Relaxed structures from a DFT study of these cases:
- HfCl4 adsorbed on a full inhibitor layer of ethanol (bound by EtOH → C2H5O* + ½ H2; 6.7 per nm²) on bare W(110)
- the reaction HfCl4 → HfCl3* + Cl* at a full inhibitor layer of ethanol (bound by EtOH → C2H5O* + ½ H2; 6.7 per nm²) on bare W(110)
- the reaction [C2H5O]* + HfCl4 → Cl* + [C2H5O]HfCl3 at a full inhibitor layer of ethanol (bound by EtOH → C2H5O* + ½ H2; 6.7 per nm²) on bare W(110)
- HfCl4 adsorbed on a full inhibitor layer of ethanol (bound by EtOH → C2H5O* + ½ H2; 6.7 per nm²), less one molecule per cell, on bare W(110)
- the reaction HfCl4 → HfCl3* + Cl* at a full inhibitor layer of ethanol (bound by EtOH → C2H5O* + ½ H2; 6.7 per nm²), less one molecule per cell, on bare W(110)
- the reaction [C2H5O]* + HfCl4 → Cl* + [C2H5O]HfCl3 at a full inhibitor layer of ethanol (bound by EtOH → C2H5O* + ½ H2; 6.7 per nm²), less one molecule per cell, on bare W(110)

They can include metastable forms and reference structures, such as a clean host or a free molecule. Learned potentials proposed many of the starting structures, and made any amorphous part.

A slab (C18Cl4H45HfO9W84), relaxed in r2SCAN+rVV10 with the first 42 atoms held:
161
Lattice="12.9382 0 0 -5.9863 11.47 0 0 0 30" pbc="T T F"
W 3.862 0.273 6
W 11.586 0.819 6
W 6.373 1.365 6
W 1.159 1.912 6
W 8.883 2.458 6
W 3.669 3.004 6
W -1.545 3.55 6
W 6.179 4.096 6
W 0.965 4.643 6
W 8.69 5.189 6
W 3.476 5.735 6
W -1.738 6.281 6
W 5.986 6.827 6
W 0.772 7.374 6
W 8.497 7.92 6
W 3.283 8.466 6
W -1.931 9.012 6
W 5.793 9.558 6
W 0.579 10.104 6
W -4.635 10.651 6
W 3.09 11.197 6
W 0 0 8.235
W 7.724 0.546 8.235
W 2.51 1.092 8.235
W 10.235 1.639 8.235
W 5.021 2.185 8.235
W -0.193 2.731 8.235
W 7.531 3.277 8.235
W 2.317 3.823 8.235
W 10.042 4.37 8.235
W 4.828 4.916 8.235
W -0.386 5.462 8.235
W 7.338 6.008 8.235
W 2.124 6.554 8.235
W -3.09 7.101 8.235
W 4.635 7.647 8.235
W -0.579 8.193 8.235
W 7.145 8.739 8.235
W 1.931 9.285 8.235
W -3.283 9.832 8.235
W 4.441 10.378 8.235
W -0.772 10.924 8.235
W 5.988 6.84 10.448
W 3.869 0.278 10.495
W 11.58 0.811 10.487
W 6.361 1.368 10.479
W 1.166 1.915 10.46
W 8.888 2.473 10.466
W 3.671 3.015 10.494
W -1.537 3.551 10.48
W 6.183 4.088 10.473
W 0.967 4.648 10.479
W 8.707 5.2 10.48
W 3.489 5.754 10.453
W -1.734 6.281 10.468
W 0.763 7.359 10.488
W 8.507 7.909 10.47
W 3.279 8.474 10.485
W -1.936 9.009 10.474
W 5.771 9.528 10.516
W 0.57 10.086 10.465
W -4.646 10.644 10.455
W 3.094 11.198 10.476
W 7.715 0.551 12.538
W 0.077 0.057 12.609
W 2.426 1.022 12.602
W -0.249 2.687 12.642
W 2.387 3.883 12.622
W 10.011 4.408 12.639
W 4.862 4.956 12.567
W 7.362 6.036 12.618
W 2.118 6.517 12.607
W -0.552 8.155 12.64
W 7.129 8.655 12.589
W 1.976 9.359 12.643
W -3.221 9.865 12.644
W 10.252 1.66 12.709
W 7.459 3.205 12.656
W -0.441 5.39 12.719
W -3.041 7.164 12.708
W -0.794 10.898 12.71
W 5.093 2.18 12.8
W 4.347 10.395 12.76
W 4.616 7.614 12.862
O 3.038 2.42 14.048
O 8.283 4.599 14.041
O 1.18 7.94 14.022
O 6.313 10.082 13.983
O -0.011 3.99 14.319
O -3.487 8.573 14.322
O 10.341 0.357 14.371
O 5.075 0.757 14.369
O 4.545 7.596 14.803
H 8.485 0.14 15.215
H -1.787 3.536 15.236
H 4.933 5.651 15.302
H -1.71 8.857 15.306
H 6.862 0.935 15.372
C 2.702 2.338 15.447
C 6.477 9.883 15.413
C 9.534 0.232 15.53
H 1.624 2.16 15.496
C -0.742 3.729 15.516
C 8.394 4.83 15.465
C 1.126 7.764 15.462
C -2.787 8.896 15.523
H 7.112 8.999 15.536
C 5.785 0.932 15.584
H 8.299 5.91 15.605
H 2.615 4.469 15.698
C 5.135 6.666 15.679
H 1.51 6.759 15.665
H 6.229 6.794 15.655
H 0.07 7.788 15.747
H -4.836 11.258 15.69
H 3.212 1.46 15.847
H 9.408 4.543 15.763
H 5.491 9.645 15.81
H -3.023 9.936 15.777
H 12.483 0.505 15.869
H 9.515 2.329 15.939
H 6.356 4.317 15.897
H 2.972 8.741 15.877
H 1.556 9.81 15.889
H 5.539 1.923 15.979
H -0.35 2.803 15.956
H -1.005 5.791 16.014
H 3.808 10.764 16.03
H 7.5 2.999 16.144
H -0.455 10.341 16.14
C 7.094 11.085 16.072
C 3.083 3.602 16.176
H 4.164 3.754 16.166
C 7.358 4.073 16.247
C 1.925 8.824 16.163
H -2.863 6.944 16.425
C 9.715 1.399 16.47
C -0.638 4.878 16.489
C -0.555 11.33 16.588
C -3.146 7.97 16.661
H 0.393 5.037 16.808
H 10.728 1.438 16.872
H 8.721 7.997 16.875
H -1.589 11.432 16.933
H 3.531 6.622 17.127
C 4.606 6.808 17.092
H 2.749 3.543 17.214
H 1.833 8.703 17.246
H 7.145 10.921 17.151
H 9.016 1.315 17.308
H 7.442 4.336 17.305
H -1.246 4.676 17.375
H 0.116 11.386 17.448
H 4.794 7.81 17.486
H -2.611 8.275 17.565
H 5.099 6.083 17.746
Cl 2.115 0.972 18.757
Cl 5.545 2.541 19.016
Hf 4.078 1.033 19.976
Cl -0.991 10.389 20.137
Cl 3.58 1.771 22.099

A slab (C18H45O9W84), relaxed in r2SCAN+rVV10 with the first 42 atoms held:
156
Lattice="12.9382 0 0 -5.9863 11.47 0 0 0 25" pbc="T T F"
W 3.862 0.273 6
W 11.586 0.819 6
W 6.373 1.365 6
W 1.159 1.912 6
W 8.883 2.458 6
W 3.669 3.004 6
W -1.545 3.55 6
W 6.179 4.096 6
W 0.965 4.643 6
W 8.69 5.189 6
W 3.476 5.735 6
W -1.738 6.281 6
W 5.986 6.827 6
W 0.772 7.374 6
W 8.497 7.92 6
W 3.283 8.466 6
W -1.931 9.012 6
W 5.793 9.558 6
W 0.579 10.104 6
W -4.635 10.651 6
W 3.09 11.197 6
W 0 0 8.235
W 7.724 0.546 8.235
W 2.51 1.092 8.235
W 10.235 1.639 8.235
W 5.021 2.185 8.235
W -0.193 2.731 8.235
W 7.531 3.277 8.235
W 2.317 3.823 8.235
W 10.042 4.37 8.235
W 4.828 4.916 8.235
W -0.386 5.462 8.235
W 7.338 6.008 8.235
W 2.124 6.554 8.235
W -3.09 7.101 8.235
W 4.635 7.647 8.235
W -0.579 8.193 8.235
W 7.145 8.739 8.235
W 1.931 9.285 8.235
W -3.283 9.832 8.235
W 4.441 10.378 8.235
W -0.772 10.924 8.235
W 5.987 6.84 10.449
W 3.871 0.279 10.494
W 11.578 0.811 10.488
W 6.361 1.368 10.48
W 1.166 1.914 10.459
W 8.887 2.473 10.465
W 3.67 3.016 10.494
W -1.538 3.551 10.479
W 6.182 4.088 10.474
W 0.966 4.649 10.478
W 8.706 5.2 10.48
W 3.489 5.754 10.452
W -1.734 6.281 10.467
W 0.762 7.36 10.486
W 8.507 7.909 10.468
W 3.279 8.473 10.485
W -1.935 9.01 10.473
W 5.772 9.527 10.518
W 0.572 10.086 10.466
W -4.646 10.645 10.454
W 3.095 11.197 10.476
W 7.715 0.551 12.539
W 0.077 0.057 12.609
W 2.428 1.024 12.6
W -0.251 2.688 12.641
W 2.388 3.883 12.619
W 10.008 4.407 12.638
W 4.86 4.956 12.568
W 7.362 6.037 12.618
W 2.118 6.515 12.607
W -0.552 8.154 12.639
W 7.131 8.656 12.59
W 1.978 9.357 12.643
W -3.219 9.868 12.64
W 10.25 1.657 12.709
W 7.457 3.205 12.656
W -0.442 5.391 12.718
W -3.043 7.164 12.706
W -0.792 10.898 12.712
W 5.095 2.175 12.804
W 4.348 10.393 12.759
W 4.617 7.615 12.862
O 8.281 4.599 14.043
O 1.178 7.94 14.021
O 6.326 10.084 13.991
O 3.032 2.422 14.051
O -0.023 3.99 14.322
O -3.488 8.574 14.316
O 10.342 0.353 14.372
O 5.067 0.747 14.378
O 4.551 7.617 14.807
H 8.48 0.133 15.205
H -1.806 3.54 15.227
H 4.919 5.67 15.319
H -1.71 8.857 15.302
H 6.836 0.921 15.415
C 2.676 2.325 15.442
C 6.503 9.902 15.421
C 9.528 0.228 15.525
H 1.596 2.157 15.472
C -0.763 3.735 15.513
C 8.372 4.815 15.469
C 1.122 7.765 15.46
C -2.788 8.888 15.518
H 7.14 9.022 15.549
C 5.755 0.93 15.604
H 8.275 5.892 15.621
H -4.82 11.294 15.637
C 5.13 6.687 15.688
H 1.512 6.763 15.665
H 6.225 6.802 15.666
H 0.066 7.783 15.743
H 3.172 1.436 15.836
H 2.58 4.449 15.751
H 9.379 4.521 15.781
H 5.521 9.669 15.831
H -3.029 9.923 15.784
H 12.5 0.528 15.862
H 9.492 2.324 15.932
H 6.325 4.303 15.853
H 2.959 8.76 15.865
H 1.531 9.815 15.896
H 5.509 1.93 15.978
H -0.374 2.812 15.961
H -1.028 5.799 15.991
H 3.801 10.761 16.028
H 7.46 2.976 16.091
C 7.126 11.116 16.056
C 3.056 3.572 16.2
H 4.136 3.731 16.185
C 7.318 4.047 16.22
C 1.913 8.83 16.161
H -0.471 10.353 16.214
H -2.864 6.922 16.386
C 9.701 1.396 16.464
C -0.667 4.891 16.478
C -3.143 7.944 16.643
C -0.615 11.352 16.625
H 0.362 5.053 16.804
H 10.716 1.445 16.862
H 8.724 7.969 16.861
H -1.661 11.447 16.925
H 3.526 6.655 17.137
C 4.601 6.842 17.1
H 7.213 10.964 17.137
H 2.731 3.483 17.24
H 1.833 8.701 17.244
H 9.005 1.307 17.303
H 7.382 4.287 17.285
H -1.282 4.698 17.361
H 4.786 7.849 17.484
H -2.603 8.231 17.549
H 0.009 11.456 17.516
H 5.096 6.126 17.761

A slab (C18H45O9W84), relaxed in r2SCAN+rVV10 with the first 42 atoms held:
156
Lattice="12.9382 0 0 -5.9863 11.47 0 0 0 25" pbc="T T F"
W 3.862 0.273 6
W 11.586 0.819 6
W 6.373 1.365 6
W 1.159 1.912 6
W 8.883 2.458 6
W 3.669 3.004 6
W -1.545 3.55 6
W 6.179 4.096 6
W 0.965 4.643 6
W 8.69 5.189 6
W 3.476 5.735 6
W -1.738 6.281 6
W 5.986 6.827 6
W 0.772 7.374 6
W 8.497 7.92 6
W 3.283 8.466 6
W -1.931 9.012 6
W 5.793 9.558 6
W 0.579 10.104 6
W -4.635 10.651 6
W 3.09 11.197 6
W 0 0 8.235
W 7.724 0.546 8.235
W 2.51 1.092 8.235
W 10.235 1.639 8.235
W 5.021 2.185 8.235
W -0.193 2.731 8.235
W 7.531 3.277 8.235
W 2.317 3.823 8.235
W 10.042 4.37 8.235
W 4.828 4.916 8.235
W -0.386 5.462 8.235
W 7.338 6.008 8.235
W 2.124 6.554 8.235
W -3.09 7.101 8.235
W 4.635 7.647 8.235
W -0.579 8.193 8.235
W 7.145 8.739 8.235
W 1.931 9.285 8.235
W -3.283 9.832 8.235
W 4.441 10.378 8.235
W -0.772 10.924 8.235
W 3.284 8.476 10.442
W 3.864 0.284 10.478
W 11.581 0.807 10.481
W 6.376 1.39 10.471
W 1.157 1.913 10.471
W 8.885 2.474 10.458
W 3.672 3.018 10.496
W -1.546 3.543 10.473
W 6.184 4.1 10.483
W 0.966 4.65 10.469
W 8.704 5.196 10.485
W 3.49 5.761 10.475
W -1.73 6.294 10.469
W 5.999 6.834 10.46
W 0.77 7.38 10.474
W 8.507 7.911 10.49
W -1.93 9.011 10.482
W 5.774 9.527 10.52
W 0.566 10.1 10.458
W -4.648 10.639 10.48
W 3.09 11.198 10.473
W 7.719 0.608 12.527
W 2.434 1.021 12.598
W -0.232 2.657 12.607
W 10.096 4.37 12.57
W 4.816 4.956 12.564
W 2.179 6.542 12.56
W 7.096 8.647 12.627
W 4.297 10.364 12.646
W -0.829 10.951 12.633
W 0.101 0.045 12.689
W 10.271 1.666 12.698
W 7.488 3.287 12.704
W 2.361 3.898 12.715
W -0.315 5.482 12.665
W 7.397 6.035 12.678
W -3.051 7.09 12.701
W -0.506 8.14 12.666
W 1.922 9.349 12.656
W -3.168 9.843 12.661
W 5.083 2.221 12.759
W 4.635 7.688 12.9
O 3.167 2.361 14.035
O 0.381 3.964 14.144
O 7.069 10.024 14.176
O 10.573 0.213 14.274
O 5.275 0.736 14.339
O 7.372 4.674 14.348
O -3.276 8.536 14.32
O 0.729 8.817 14.333
O 4.614 7.638 14.827
H 7.15 0.122 14.935
H 1.549 7.036 15.01
H 9.247 4.556 15.226
H -1.468 8.985 15.214
C 6.308 0.729 15.319
H -1.228 3.824 15.404
H 5.264 5.759 15.367
C 1.086 7.962 15.412
H 2.938 11.179 15.395
C 9.941 0.083 15.549
H 6.674 1.751 15.457
C 3.065 2.175 15.464
C -0.139 3.713 15.468
C 8.229 4.917 15.46
C -2.508 8.788 15.5
H 8.304 6 15.597
C 7.028 9.828 15.585
H 3.367 1.146 15.661
H 9.435 2.159 15.671
H 2.01 2.284 15.72
H 0.071 2.666 15.708
C 4.7 6.611 15.78
H 7.733 9.023 15.818
H 6.026 9.472 15.837
H 4.977 3.053 15.927
H 0.159 7.654 15.909
H 2.965 8.871 15.881
H 12.7 0.434 16.009
H 3.63 4.184 15.954
H 3.678 6.258 15.982
H -2.258 6.711 15.984
H -2.894 9.71 15.953
H 4.495 10.789 16.116
H -4.535 11.397 16.098
C 3.927 3.166 16.201
C 9.922 1.4 16.289
H 0.127 5.671 16.308
C -5.56 11.097 16.321
C 2.023 8.64 16.38
H 10.932 1.743 16.52
C 0.451 4.649 16.492
H 1.542 4.621 16.474
C -2.591 7.632 16.471
H -0.517 10.588 16.476
C 5.822 0.139 16.625
H 7.634 3.176 16.594
C 7.693 4.258 16.713
H -3.611 7.486 16.833
H 1.582 9.556 16.775
H 6.698 4.634 16.95
H 6.402 7.321 16.909
H 5.013 0.735 17.05
C 5.347 7.092 17.065
H 9.369 1.296 17.226
H 2.231 7.969 17.218
H 6.642 0.123 17.348
H 3.822 3.018 17.279
H -1.948 7.827 17.334
H 4.847 7.99 17.436
H -5.662 10.947 17.4
H 0.113 4.355 17.49
H 8.355 4.471 17.557
H 5.274 6.319 17.834

A slab (C18Cl4H45HfO9W84), relaxed in r2SCAN+rVV10 with the first 42 atoms held:
161
Lattice="12.9382 0 0 -5.9863 11.47 0 0 0 30" pbc="T T F"
W 3.862 0.273 6
W 11.586 0.819 6
W 6.373 1.365 6
W 1.159 1.912 6
W 8.883 2.458 6
W 3.669 3.004 6
W -1.545 3.55 6
W 6.179 4.096 6
W 0.965 4.643 6
W 8.69 5.189 6
W 3.476 5.735 6
W -1.738 6.281 6
W 5.986 6.827 6
W 0.772 7.374 6
W 8.497 7.92 6
W 3.283 8.466 6
W -1.931 9.012 6
W 5.793 9.558 6
W 0.579 10.104 6
W -4.635 10.651 6
W 3.09 11.197 6
W 0 0 8.235
W 7.724 0.546 8.235
W 2.51 1.092 8.235
W 10.235 1.639 8.235
W 5.021 2.185 8.235
W -0.193 2.731 8.235
W 7.531 3.277 8.235
W 2.317 3.823 8.235
W 10.042 4.37 8.235
W 4.828 4.916 8.235
W -0.386 5.462 8.235
W 7.338 6.008 8.235
W 2.124 6.554 8.235
W -3.09 7.101 8.235
W 4.635 7.647 8.235
W -0.579 8.193 8.235
W 7.145 8.739 8.235
W 1.931 9.285 8.235
W -3.283 9.832 8.235
W 4.441 10.378 8.235
W -0.772 10.924 8.235
W 3.292 8.47 10.435
W 0.565 10.082 10.447
W 3.867 0.292 10.474
W 11.589 0.817 10.507
W 6.357 1.379 10.46
W 1.148 1.908 10.473
W 8.89 2.469 10.473
W 3.673 3.017 10.495
W -1.544 3.534 10.49
W 6.175 4.088 10.49
W 0.963 4.627 10.467
W 8.696 5.191 10.462
W 3.492 5.76 10.479
W -1.74 6.284 10.467
W 6.004 6.843 10.482
W 0.773 7.379 10.482
W 8.499 7.906 10.483
W -1.926 8.999 10.474
W 5.774 9.525 10.511
W -4.657 10.627 10.469
W 3.093 11.199 10.462
W 7.662 0.581 12.511
W 2.136 6.494 12.546
W 2.413 1.017 12.586
W 7.433 3.24 12.624
W 2.393 3.85 12.642
W 10.068 4.368 12.632
W 4.873 4.907 12.606
W 7.381 6.02 12.623
W 1.899 9.344 12.626
W -3.233 9.867 12.567
W 4.284 10.357 12.621
W 10.21 1.608 12.735
W -0.187 2.688 12.743
W -0.382 5.433 12.655
W -3.078 7.01 12.678
W -0.513 8.209 12.727
W 7.11 8.687 12.736
W -0.849 10.91 12.652
W -5.93 11.462 12.665
W 5.033 2.109 12.846
W 4.624 7.66 12.856
O 3.137 2.364 14.029
O -3.893 8.594 14.073
O 6.774 4.762 14.188
O 6.811 10.098 14.307
O 10.249 0.135 14.363
O 5.082 0.6 14.404
O 0.875 8.976 14.37
O 4.416 7.404 14.734
Cl 9.797 3.15 14.816
Cl -1.326 7.013 14.765
H 8.342 0.7 14.86
O -0.193 2.654 14.935
H 1.314 7.126 15.189
H 2.755 10.478 15.21
C 9.129 0.03 15.251
Hf -0.941 4.462 15.325
H 8.384 5.383 15.32
H 5.071 9.637 15.343
H 0.64 11.103 15.341
C 1.468 8.188 15.415
H 2.544 8.373 15.395
C -3.53 9.076 15.395
H -2.449 9.24 15.37
H 0.575 0.858 15.534
C 2.876 2.216 15.451
C 7.309 5.246 15.456
H 4.84 5.558 15.49
H 6.377 8.492 15.462
C 6.151 9.559 15.471
H -4.008 10.052 15.499
C 5.905 0.42 15.566
H 11.765 1.005 15.619
H 1.864 2.575 15.598
H 6.868 6.233 15.624
H 2.935 1.148 15.667
H 3.173 6.084 15.662
C 4.212 6.424 15.718
H 6.45 1.352 15.757
C -0.24 1.527 15.826
H 4.868 2.77 16.03
H 3.676 4.082 16.064
C 3.837 3.028 16.261
H 7.346 3.3 16.363
H -3.415 7.158 16.382
C -3.897 8.124 16.503
C 7.045 4.319 16.614
Cl 1 5.049 16.632
H 7.968 7.97 16.579
H -1.43 10.551 16.579
C 9.406 0.399 16.695
C 5.102 0.003 16.78
H 9.87 1.379 16.803
H -0.174 8.438 16.809
C 0.911 8.535 16.776
C 6.545 10.139 16.811
H 6.001 4.321 16.92
H -5.327 10.326 16.915
H 6.011 11.053 17.025
H 4.402 0.765 17.108
C 4.507 6.948 17.11
H 1.183 9.556 17.055
H 8.449 0.427 17.225
H 5.57 7.156 17.249
H 4.04 11.121 17.189
C -0.126 1.964 17.276
H 3.657 2.859 17.326
Cl -2.35 5.003 17.256
H 3.945 7.864 17.304
H 0.812 2.48 17.471
H 7.659 4.643 17.457
H 1.328 7.853 17.519
H -3.551 8.544 17.452
H -0.939 2.64 17.561
H 6.262 9.416 17.58
H -0.198 11.277 17.607
H -0.181 1.102 17.938
H 4.206 6.204 17.851

A slab (C18Cl4H45HfO9W84), relaxed in r2SCAN+rVV10 with the first 42 atoms held:
161
Lattice="12.9382 0 0 -5.9863 11.47 0 0 0 30" pbc="T T F"
W 3.862 0.273 6
W 11.586 0.819 6
W 6.373 1.365 6
W 1.159 1.912 6
W 8.883 2.458 6
W 3.669 3.004 6
W -1.545 3.55 6
W 6.179 4.096 6
W 0.965 4.643 6
W 8.69 5.189 6
W 3.476 5.735 6
W -1.738 6.281 6
W 5.986 6.827 6
W 0.772 7.374 6
W 8.497 7.92 6
W 3.283 8.466 6
W -1.931 9.012 6
W 5.793 9.558 6
W 0.579 10.104 6
W -4.635 10.651 6
W 3.09 11.197 6
W 0 0 8.235
W 7.724 0.546 8.235
W 2.51 1.092 8.235
W 10.235 1.639 8.235
W 5.021 2.185 8.235
W -0.193 2.731 8.235
W 7.531 3.277 8.235
W 2.317 3.823 8.235
W 10.042 4.37 8.235
W 4.828 4.916 8.235
W -0.386 5.462 8.235
W 7.338 6.008 8.235
W 2.124 6.554 8.235
W -3.09 7.101 8.235
W 4.635 7.647 8.235
W -0.579 8.193 8.235
W 7.145 8.739 8.235
W 1.931 9.285 8.235
W -3.283 9.832 8.235
W 4.441 10.378 8.235
W -0.772 10.924 8.235
W 3.29 8.471 10.448
W 3.861 0.267 10.495
W 11.592 0.837 10.486
W 6.366 1.375 10.458
W 1.165 1.926 10.46
W 8.883 2.475 10.471
W 3.681 3.02 10.512
W -1.539 3.547 10.49
W 6.171 4.086 10.489
W 0.959 4.642 10.469
W 8.696 5.189 10.466
W 3.491 5.748 10.48
W -1.739 6.277 10.485
W 5.983 6.819 10.459
W 0.764 7.386 10.47
W 8.518 7.929 10.478
W -1.932 9.013 10.496
W 5.768 9.534 10.486
W 0.57 10.1 10.453
W -4.637 10.653 10.466
W 3.093 11.199 10.457
W 7.688 0.546 12.5
W 2.21 6.565 12.527
W 0.102 0.013 12.598
W 2.479 1.051 12.592
W 7.378 6.074 12.585
W 7.106 8.679 12.56
W 4.336 10.385 12.618
W 10.252 1.613 12.697
W -0.151 2.708 12.721
W 7.455 3.241 12.654
W 2.333 3.791 12.657
W 10.057 4.41 12.657
W 4.902 4.989 12.668
W -0.357 5.474 12.701
W -3.08 7.072 12.701
W -0.498 8.198 12.654
W 1.911 9.343 12.654
W -0.864 10.91 12.677
W 5.103 2.129 12.788
W -3.215 9.82 12.763
W 4.665 7.752 12.95
O 3.292 2.365 14.038
O 7.655 10.018 14.102
O 6.713 4.892 14.207
O 10.622 0.138 14.339
O -3.13 8.391 14.328
O 5.248 0.626 14.395
O 0.833 8.964 14.406
Cl 3.007 5.231 14.492
Cl 9.109 3.014 14.704
O -0.148 2.559 14.932
O 4.709 7.7 14.862
Hf -1.541 3.954 15.09
H 8.755 0.252 15.196
H 1.727 7.297 15.227
H 0.948 11.205 15.156
H 1.11 1.026 15.326
H 8.343 5.558 15.261
Cl -0.11 5.837 15.305
H -1.297 8.315 15.286
C 7.268 5.456 15.433
C 1.609 8.355 15.447
H 7.441 8.446 15.376
H 2.61 8.785 15.395
C 7.248 9.521 15.398
C 3.754 11.315 15.436
C 6.205 0.497 15.45
C 3.168 2.313 15.484
H 6.864 6.467 15.522
C -2.352 8.482 15.523
H 6.169 9.667 15.453
H 3.65 10.228 15.494
H 6.73 1.451 15.577
H 12.373 0.717 15.697
H 3.138 1.254 15.748
H 2.214 2.779 15.71
C 0.219 1.465 15.775
H 5.249 2.805 15.779
H -2.44 9.506 15.892
C 4.502 7.178 16.15
C 4.278 3.017 16.22
H 4.141 4.093 16.229
H 4.917 6.168 16.19
H -2.713 6.469 16.159
H -4.088 10.708 16.224
H 3.429 7.073 16.328
C -2.838 7.481 16.537
H 7.292 3.613 16.576
C -4.967 10.165 16.572
H -0.841 10.529 16.648
C 5.542 0.067 16.742
C 7.03 4.664 16.698
C 10.198 0.373 16.777
H 10.353 1.453 16.779
H -3.896 7.619 16.765
C 1.06 8.547 16.843
H 0.023 8.225 16.931
H 4.735 0.734 17.027
H 6.007 4.729 17.062
H -5.606 10.855 17.114
H 5.125 11.356 17.124
C 0.452 1.929 17.206
H 0.821 2.957 17.217
H 6.185 8.036 17.234
H 4.723 9.041 17.237
H 1.14 9.583 17.166
H 4.289 2.681 17.26
C 5.096 8.015 17.266
H -4.628 9.413 17.283
Cl 10.689 4.112 17.435
H 9.415 0.159 17.511
H 7.693 5.069 17.467
H -2.267 7.554 17.466
H 1.649 7.936 17.534
H 6.277 0.073 17.551
H 1.197 1.304 17.7
H -0.463 1.914 17.797
H 4.799 7.576 18.221

A slab (C18Cl4H45HfO9W84), relaxed in r2SCAN+rVV10 with the first 42 atoms held:
161
Lattice="12.9382 0 0 -5.9863 11.47 0 0 0 30" pbc="T T F"
W 3.862 0.273 6
W 11.586 0.819 6
W 6.373 1.365 6
W 1.159 1.912 6
W 8.883 2.458 6
W 3.669 3.004 6
W -1.545 3.55 6
W 6.179 4.096 6
W 0.965 4.643 6
W 8.69 5.189 6
W 3.476 5.735 6
W -1.738 6.281 6
W 5.986 6.827 6
W 0.772 7.374 6
W 8.497 7.92 6
W 3.283 8.466 6
W -1.931 9.012 6
W 5.793 9.558 6
W 0.579 10.104 6
W -4.635 10.651 6
W 3.09 11.197 6
W 0 0 8.235
W 7.724 0.546 8.235
W 2.51 1.092 8.235
W 10.235 1.639 8.235
W 5.021 2.185 8.235
W -0.193 2.731 8.235
W 7.531 3.277 8.235
W 2.317 3.823 8.235
W 10.042 4.37 8.235
W 4.828 4.916 8.235
W -0.386 5.462 8.235
W 7.338 6.008 8.235
W 2.124 6.554 8.235
W -3.09 7.101 8.235
W 4.635 7.647 8.235
W -0.579 8.193 8.235
W 7.145 8.739 8.235
W 1.931 9.285 8.235
W -3.283 9.832 8.235
W 4.441 10.378 8.235
W -0.772 10.924 8.235
W 8.688 5.196 10.441
W 3.871 0.282 10.491
W 11.583 0.806 10.494
W 6.378 1.383 10.474
W 1.159 1.918 10.464
W 8.885 2.473 10.461
W 3.671 3.021 10.503
W -1.537 3.541 10.471
W 6.176 4.081 10.471
W 0.943 4.638 10.474
W 3.477 5.75 10.472
W -1.733 6.293 10.485
W 5.982 6.826 10.454
W 0.769 7.382 10.467
W 8.521 7.941 10.465
W 3.298 8.493 10.48
W -1.916 9.024 10.496
W 5.77 9.54 10.495
W 0.578 10.092 10.479
W -4.635 10.662 10.452
W 3.095 11.2 10.458
W 7.352 6.071 12.548
W 2.177 6.549 12.524
W 7.763 0.558 12.551
W 2.496 1.074 12.592
W 10.198 1.614 12.649
W 9.991 4.474 12.614
W 4.893 4.979 12.603
W -3.083 7.106 12.632
W 7.176 8.687 12.564
W -5.911 11.464 12.607
W -0.194 2.699 12.732
W 7.548 3.266 12.674
W 2.297 3.785 12.658
W -0.423 5.438 12.724
W -0.551 8.216 12.72
W 1.895 9.344 12.659
W -3.213 9.907 12.717
W -0.798 11.005 12.659
W 5.132 2.217 12.79
W 4.715 7.657 12.9
W 4.408 10.365 12.863
O 3.305 2.366 14.049
O -2.352 8.446 14.125
O -5.067 9.945 14.121
O 5.388 0.72 14.38
O 0.797 8.892 14.406
O 8.808 4.032 14.465
Cl 2.999 5.213 14.497
H 7.324 0.113 14.831
H 7.601 5.721 14.751
O 4.729 7.522 14.811
O 4.662 10.299 14.766
O -0.298 2.556 14.874
Hf 10.966 3.708 15.064
H 1.247 7.012 15.116
Cl 9.847 1.527 15.191
H 2.542 8.158 15.197
C 6.506 0.727 15.272
H 0.961 1.007 15.266
C 8.237 5.02 15.335
Cl -0.3 5.518 15.262
H 6.884 1.747 15.375
C 1.475 8.039 15.358
H 8.068 8.341 15.353
H 6.489 9.149 15.401
C 7.567 9.311 15.392
C 3.099 2.228 15.484
H 5.459 5.731 15.459
C -2.113 8.836 15.511
H 12.201 0.675 15.572
H -1.046 9.03 15.57
H -2.622 9.79 15.64
H 3.076 1.152 15.684
C 0.047 1.43 15.686
H 2.121 2.661 15.674
H 9.038 5.635 15.755
C 5.339 6.758 15.822
H 2.925 10.619 15.811
H 6.525 3.919 15.942
C 3.888 10.114 15.936
H 6.348 7.145 16.008
H 3.699 9.05 16.022
H 5.138 2.57 16.083
C 4.138 2.892 16.348
H 4.095 3.976 16.3
C 7.418 4.342 16.398
H -4.037 10.668 16.45
H -1.971 6.901 16.461
H -3.592 7.606 16.529
H -0.191 10.582 16.498
C 6.135 0.137 16.612
C -2.527 7.83 16.55
C -4.956 10.106 16.611
C 1.139 8.296 16.808
H 8 3.554 16.874
H 7.209 10.802 16.908
H 3.538 6.371 16.953
H 0.084 8.143 17.03
H 5.347 0.717 17.091
C 0.223 1.867 17.132
C 4.544 6.76 17.114
H 1.434 9.293 17.132
H 10.828 0.135 17.217
H 0.687 2.855 17.172
H 7.123 5.057 17.168
C 4.555 10.555 17.223
H 7.009 0.144 17.269
H 3.947 2.595 17.383
H 1.694 7.573 17.412
H -4.789 9.422 17.448
H 5.43 9.943 17.444
Cl 10.554 4.131 17.452
H 4.466 7.759 17.544
H -2.304 8.256 17.534
H 0.861 1.173 17.68
H -0.732 1.946 17.65
H 5.041 6.118 17.846
H 3.842 10.407 18.039
